Relaxed structures: Pbcn CaNb2O6(010) on Fm-3m CaF2(110)

1 cell of CaNb2O6(010) on 4 of CaF2(110), with [001] along [001]; the film is strained by +4.2% and +2.5% in the plane and −2.6% along its normal. The learned potential PET-MAD placed the film on the substrate, for up to three pairs of terminations. DFT then relaxed up to 6 Å on each side of the interface, with the rest of the substrate held and the rest of the film rigid, and the same atoms of each slab alone.

The interface (54 Ca, 80 F, 28 Nb and 84 O atoms), relaxed in r2SCAN+rVV10:
246
Lattice="0 5.4269 0 -15.3495 0 0 0 0 51.84" pbc="T T F"
F -15.347 1.426 6.768
F -11.509 1.426 6.768
F -7.672 1.426 6.768
F -3.835 1.426 6.768
F -15.346 4 6.776
F -11.509 4 6.776
F -7.671 4 6.776
F -3.834 4 6.776
Ca -13.428 2.713 6.956
Ca -9.591 2.713 6.956
Ca -5.753 2.713 6.956
Ca -1.916 2.713 6.956
Ca -11.511 0 8.627
Ca -7.673 0 8.627
Ca -3.836 0 8.627
Ca 0.001 0 8.627
F -13.429 1.349 8.73
F -9.591 1.349 8.73
F -5.754 1.349 8.73
F -1.917 1.349 8.73
F -13.428 4.078 8.732
F -9.591 4.078 8.732
F -5.754 4.078 8.732
F -1.916 4.078 8.732
F -11.511 1.355 10.614
F -7.673 1.355 10.614
F -3.836 1.355 10.614
F 0.001 1.355 10.614
Ca -13.43 2.713 10.65
Ca -9.593 2.713 10.65
Ca -5.755 2.713 10.65
Ca -1.918 2.713 10.65
F -11.511 4.071 10.615
F -7.674 4.071 10.615
F -3.836 4.071 10.615
F 0.001 4.071 10.615
Ca -11.512 0 12.544
Ca -7.675 0 12.544
Ca -3.837 0 12.544
Ca 0 0 12.544
F -13.431 1.357 12.544
F -9.593 1.357 12.544
F -5.756 1.357 12.544
F -1.919 1.357 12.544
F -13.431 4.07 12.544
F -9.593 4.07 12.544
F -5.756 4.07 12.544
F -1.919 4.07 12.544
F -11.512 1.357 14.462
F -7.675 1.357 14.462
F -3.837 1.357 14.462
F 0 1.357 14.462
Ca -13.431 2.713 14.462
Ca -9.593 2.713 14.462
Ca -5.756 2.713 14.462
Ca -1.919 2.713 14.462
F -11.512 4.07 14.462
F -7.675 4.07 14.462
F -3.837 4.07 14.462
F 0 4.07 14.462
Ca -11.512 0 16.381
Ca -7.675 0 16.381
Ca -3.837 0 16.381
Ca 0 0 16.381
F -13.431 1.357 16.381
F -9.593 1.357 16.381
F -5.756 1.357 16.381
F -1.919 1.357 16.381
F -13.431 4.07 16.381
F -9.593 4.07 16.381
F -5.756 4.07 16.381
F -1.919 4.07 16.381
F -11.512 1.357 18.3
F -7.675 1.357 18.3
F -3.837 1.357 18.3
F 0 1.357 18.3
Ca -13.431 2.713 18.3
Ca -9.593 2.713 18.3
Ca -5.756 2.713 18.3
Ca -1.919 2.713 18.3
F -11.512 4.07 18.3
F -7.675 4.07 18.3
F -3.837 4.07 18.3
F 0 4.07 18.3
Ca -0.047 0.012 20.212
Ca -11.5 0.07 20.215
F -9.603 1.35 20.208
F -5.772 1.338 20.244
F -1.864 1.383 20.177
F -9.684 4.048 20.243
F -5.73 4.042 20.166
F -13.324 4.065 20.206
F -1.96 4.088 20.24
Ca -7.635 5.388 20.223
Ca -3.872 5.394 20.203
F -13.456 1.351 20.254
F -3.669 1.303 22.007
F -7.523 3.955 22.032
F -0.022 4.033 22.023
F -7.76 1.265 22.113
F -11.475 1.855 22.145
Ca -9.393 2.735 22.124
Ca -13.575 2.752 22.084
F -0.132 1.365 22.236
Ca -1.996 2.797 22.21
F -3.942 3.99 22.198
Ca -5.737 2.481 22.289
F -13.041 4.905 22.804
F -9.947 4.79 22.87
F -5.698 0.469 23.413
Ca -3.627 0.025 23.945
F -1.687 4.358 23.882
Ca -11.474 0.517 23.991
Ca -7.728 5.222 23.985
Ca -15.046 5.392 23.958
F -13.637 1.98 24.222
F -3.111 2.137 24.401
F -6.817 3.005 24.383
F -9.164 1.531 24.542
F -11.722 4.034 25.113
O -0.993 0.863 25.739
O -8.851 4.071 25.703
O -4.268 4.524 25.883
O -6.76 0.708 26.041
O -11.786 1.408 25.984
O -14.21 4.541 26.024
Nb -7.951 2.575 26.225
Nb -12.818 2.84 26.42
Ca -2.737 2.703 26.535
Ca -10.372 5.298 27.035
Nb -0.036 0.168 27.101
Nb -5.494 5.192 27.052
O -14.265 1.917 27.327
O -6.568 3.424 27.271
O -9.079 1.828 27.419
O -4.384 1.324 27.578
O -11.832 3.543 27.733
O -1.175 4.091 27.668
O -1.19 1.394 28.471
O -4.327 3.974 28.514
O -11.743 0.782 28.728
O -9.013 4.484 28.7
O -6.435 0.545 28.897
O -14.364 4.727 28.909
Nb -5.228 2.424 29.098
Nb -0.205 2.903 29.123
Ca -10.371 2.625 29.379
Ca -2.716 5.349 29.643
Nb -12.95 0.206 29.906
Nb -7.814 5.05 29.902
O -14.138 2.004 30.104
O -6.679 3.272 30.1
O -4.067 1.805 30.315
O -1.358 3.479 30.364
O -8.822 1.173 30.514
O -11.958 4.099 30.541
O -11.961 1.382 31.312
O -8.841 3.882 31.313
O -1.356 0.767 31.432
O -4.097 4.497 31.433
O -6.674 0.544 31.723
O -14.126 4.721 31.723
Nb -7.851 2.347 31.948
Nb -12.953 2.916 31.947
Ca -2.724 2.635 32.179
Ca -10.398 5.35 32.457
Nb -0.188 0.223 32.672
Nb -5.264 5.04 32.674
O -14.371 2.011 32.902
O -6.429 3.248 32.9
O -9.031 1.799 33.18
O -11.775 3.467 33.178
O -4.262 1.143 33.323
O -1.191 4.124 33.325
O -1.189 1.409 34.093
O -4.268 3.859 34.098
O -11.776 0.754 34.239
O -9.027 4.512 34.241
O -6.43 0.538 34.516
O -14.371 4.725 34.516
Nb -5.267 2.326 34.744
Nb -0.185 2.937 34.745
Ca -10.401 2.638 34.961
Ca -2.724 5.35 35.235
Nb -12.952 0.202 35.472
Nb -7.847 5.06 35.472
O -14.127 2.005 35.695
O -6.678 3.26 35.694
O -4.101 1.783 35.985
O -1.354 3.479 35.986
O -8.841 1.168 36.109
O -11.959 4.097 36.107
O -11.961 1.382 36.9
O -8.841 3.882 36.901
O -1.356 0.767 37.02
O -4.097 4.497 37.02
O -6.674 0.544 37.311
O -14.126 4.721 37.31
Nb -7.851 2.347 37.535
Nb -12.953 2.916 37.535
Ca -2.724 2.635 37.767
Ca -10.398 5.35 38.045
Nb -0.188 0.223 38.259
Nb -5.264 5.04 38.261
O -14.371 2.011 38.489
O -6.429 3.248 38.488
O -9.031 1.799 38.768
O -11.775 3.467 38.766
O -4.262 1.143 38.911
O -1.191 4.124 38.913
O -1.181 1.425 39.697
O -4.272 3.842 39.699
O -11.756 0.787 39.784
O -9.044 4.476 39.779
O -6.464 0.547 40.069
O -14.335 4.718 40.068
Nb -5.287 2.329 40.333
Nb -0.162 2.936 40.331
Ca -10.401 2.634 40.525
Ca -2.724 5.345 40.916
Nb -12.908 0.198 41.016
Nb -7.894 5.066 41.014
O -14.143 1.96 41.28
O -6.656 3.309 41.281
O -4.152 1.731 41.601
O -1.298 3.53 41.602
O -8.928 1.13 41.653
O -11.874 4.134 41.656
O -11.948 1.393 42.482
O -8.856 3.867 42.476
O -1.451 0.86 42.703
O -3.997 4.401 42.708
O -6.732 0.635 42.776
O -14.068 4.633 42.777
Nb -7.885 2.292 43.147
Nb -12.923 2.967 43.147
Ca -2.724 2.632 43.165
Ca -10.404 5.343 43.427
Nb -15.302 0.39 43.679
Nb -5.503 4.869 43.675
O -14.253 1.98 44.127
O -6.555 3.283 44.128
O -9.009 1.602 44.314
O -11.804 3.66 44.316
O -4.899 0.291 45.053
O -0.569 4.969 45.053

The strained slab of Pbcn CaNb2O6(010) alone (14 Ca, 28 Nb and 84 O atoms), relaxed in r2SCAN+rVV10:
126
Lattice="0 5.4269 0 -15.3495 0 0 0 0 33.6" pbc="T T F"
O -12.725 2.467 6.812
O -8.66 3.467 7.407
O -1.42 1.034 7.654
O -4.287 4.436 7.657
O -6.711 0.803 7.876
O -14.278 4.809 7.874
Nb -13.232 3.208 8.276
Nb -7.794 2.345 8.465
Ca -2.785 2.767 8.535
Ca -10.138 5.052 8.659
Nb -0.289 0.345 8.818
Nb -5.378 5.169 8.828
O -14.463 2 9.169
O -11.665 3.543 9.216
O -6.454 3.457 9.264
O -4.337 1.28 9.449
O -9.148 1.564 9.398
O -1.241 4.189 9.52
O -1.282 1.473 10.324
O -4.235 3.948 10.311
O -11.832 0.74 10.375
O -8.916 4.312 10.41
O -6.482 0.645 10.705
O -14.337 4.647 10.682
Nb -5.208 2.436 10.961
Nb -0.207 2.952 10.961
Ca -10.491 2.566 11.081
Ca -2.701 5.358 11.447
Nb -12.972 0.201 11.642
Nb -7.827 5.049 11.666
O -14.15 1.985 11.893
O -6.638 3.304 11.949
O -4.054 1.794 12.164
O -1.357 3.52 12.207
O -8.851 1.126 12.292
O -11.971 4.089 12.277
O -11.959 1.379 13.085
O -8.839 3.88 13.086
O -1.354 0.764 13.205
O -4.095 4.494 13.205
O -6.672 0.541 13.496
O -14.124 4.718 13.495
Nb -7.849 2.344 13.72
Nb -12.951 2.913 13.72
Ca -2.722 2.633 13.952
Ca -10.396 5.348 14.23
Nb -0.186 0.221 14.445
Nb -5.261 5.037 14.446
O -14.369 2.008 14.674
O -6.427 3.245 14.673
O -9.028 1.796 14.953
O -11.773 3.464 14.951
O -4.26 1.141 15.096
O -1.189 4.122 15.098
O -1.186 1.407 15.866
O -4.266 3.856 15.871
O -11.774 0.751 16.012
O -9.025 4.509 16.014
O -6.428 0.536 16.289
O -14.368 4.722 16.288
Nb -5.265 2.323 16.516
Nb -0.183 2.935 16.517
Ca -10.398 2.635 16.734
Ca -2.722 5.347 17.008
Nb -12.95 0.199 17.244
Nb -7.845 5.058 17.245
O -14.125 2.002 17.467
O -6.675 3.257 17.467
O -4.098 1.781 17.758
O -1.351 3.476 17.758
O -8.839 1.165 17.881
O -11.957 4.094 17.88
O -11.959 1.379 18.673
O -8.839 3.88 18.674
O -1.354 0.764 18.792
O -4.095 4.494 18.793
O -6.672 0.541 19.084
O -14.124 4.718 19.083
Nb -7.849 2.344 19.308
Nb -12.951 2.913 19.307
Ca -2.722 2.633 19.54
Ca -10.396 5.348 19.818
Nb -0.186 0.221 20.032
Nb -5.261 5.037 20.034
O -14.369 2.008 20.262
O -6.427 3.245 20.261
O -9.028 1.796 20.54
O -11.773 3.464 20.539
O -4.26 1.141 20.683
O -1.189 4.122 20.685
O -1.179 1.422 21.47
O -4.27 3.839 21.472
O -11.754 0.784 21.556
O -9.041 4.473 21.552
O -6.462 0.545 21.842
O -14.333 4.715 21.84
Nb -5.285 2.326 22.105
Nb -0.16 2.933 22.104
Ca -10.399 2.631 22.297
Ca -2.721 5.342 22.688
Nb -12.906 0.195 22.789
Nb -7.891 5.063 22.787
O -14.141 1.957 23.053
O -6.654 3.307 23.054
O -8.926 1.127 23.426
O -4.15 1.728 23.374
O -1.295 3.527 23.375
O -11.872 4.131 23.428
O -8.854 3.864 24.249
O -11.946 1.39 24.255
O -6.73 0.632 24.549
O -1.449 0.857 24.475
O -3.994 4.399 24.481
O -14.066 4.631 24.55
Nb -7.883 2.289 24.92
Ca -2.722 2.63 24.937
Nb -12.921 2.964 24.919
Ca -10.401 5.34 25.2
Nb -5.501 4.866 25.448
Nb -15.3 0.387 25.451
O -14.251 1.977 25.9
O -6.553 3.28 25.901
O -9.007 1.599 26.087
O -11.801 3.657 26.088
O -4.897 0.288 26.826
O -0.567 4.966 26.825
